Tetragonal Ra2TeF2 from first principles

The starting structure is a guess, made by putting other elements into another crystal's structure, with its cell estimated from like compounds, by learned potentials and a fit to DFT's volumes.

How was it computed?
Our DFT code relaxed the cell in r2SCAN, with our DFT code's soft PAW datasets, plane waves to 540 eV, Gaussian smearing of 0.02 eV. That geometry also served for the hybrid HSE06 (VASP). A copy was also relaxed with PBEsol (our DFT code) and the machine-learned potential PET-MAD-S 1.6.

Computing times, on virtual CPUs of a shared AMD EPYC server
Method | k-points | One run
r2SCAN (our DFT code) | 5×5×5 | 31 s on 1 CPU
r2SCAN (VASP) | 5×5×5 | not given
PBEsol (our DFT code) | 5×5×5 | 19 s on 1 CPU
r2SCAN+D3(BJ)-ATM (our DFT code) | 5×5×5 | 38 s on 1 CPU
HSE06 (VASP) | 3×3×3 | not given
HSE12s (VASP) | 3×3×3 | not given
HSE06 (our DFT code) | 3×3×3 | 38 s on 1 CPU
PET-MAD-S 1.6 | n/a | under 1 s on 1 CPU
One run is the wall time to compute the 5-atom cell from scratch, at fixed geometry with those k-points, plus any analysis of its bands, orbitals and charges, which differs between methods.

Spin-orbit coupling is left out of the properties listed below, though the crystal holds Ra and Te.

Where are the atoms?
The crystal is tetragonal, I4/mmm (No. 139), with a = 4.506 Å, c = 14.407 Å. Its sites are F 4d (0, 1/2, 1/4); Te 2a (0, 0, 0); Ra 4e (0, 0, 0.3576). Ra has 4 F at 2.73 and 4 Te at 3.79 Å.

What does the calculation predict?
Property | Method and value
Band gap (eV) | r2SCAN gives 2.92, HSE06 gives 3.30, PBEsol gives 2.47
Formation energy (eV/atom) | r2SCAN gives −3.258, PBEsol gives −2.947, PET-MAD-S 1.6 gives −3.193
Volume per atom (Å³) | r2SCAN gives 29.26, PBEsol gives 28.04, PET-MAD-S 1.6 gives 31.06
Bulk modulus (GPa) | PBEsol gives 40, PET-MAD-S 1.6 gives 25
Harmonic-mean electron mass (m_e) | r2SCAN gives 0.653
Shear modulus (GPa) | PBEsol gives 19, PET-MAD-S 1.6 gives 12
Debye temperature from elasticity (K) | PBEsol gives 178, PET-MAD-S 1.6 gives 140

In r2SCAN the gap is nearly direct; the valence edge is mainly Te p; the conduction edge is mainly Ra d.

What is known of its stability?
At 0 K, PBEsol finds no imaginary vibration at the zone centre.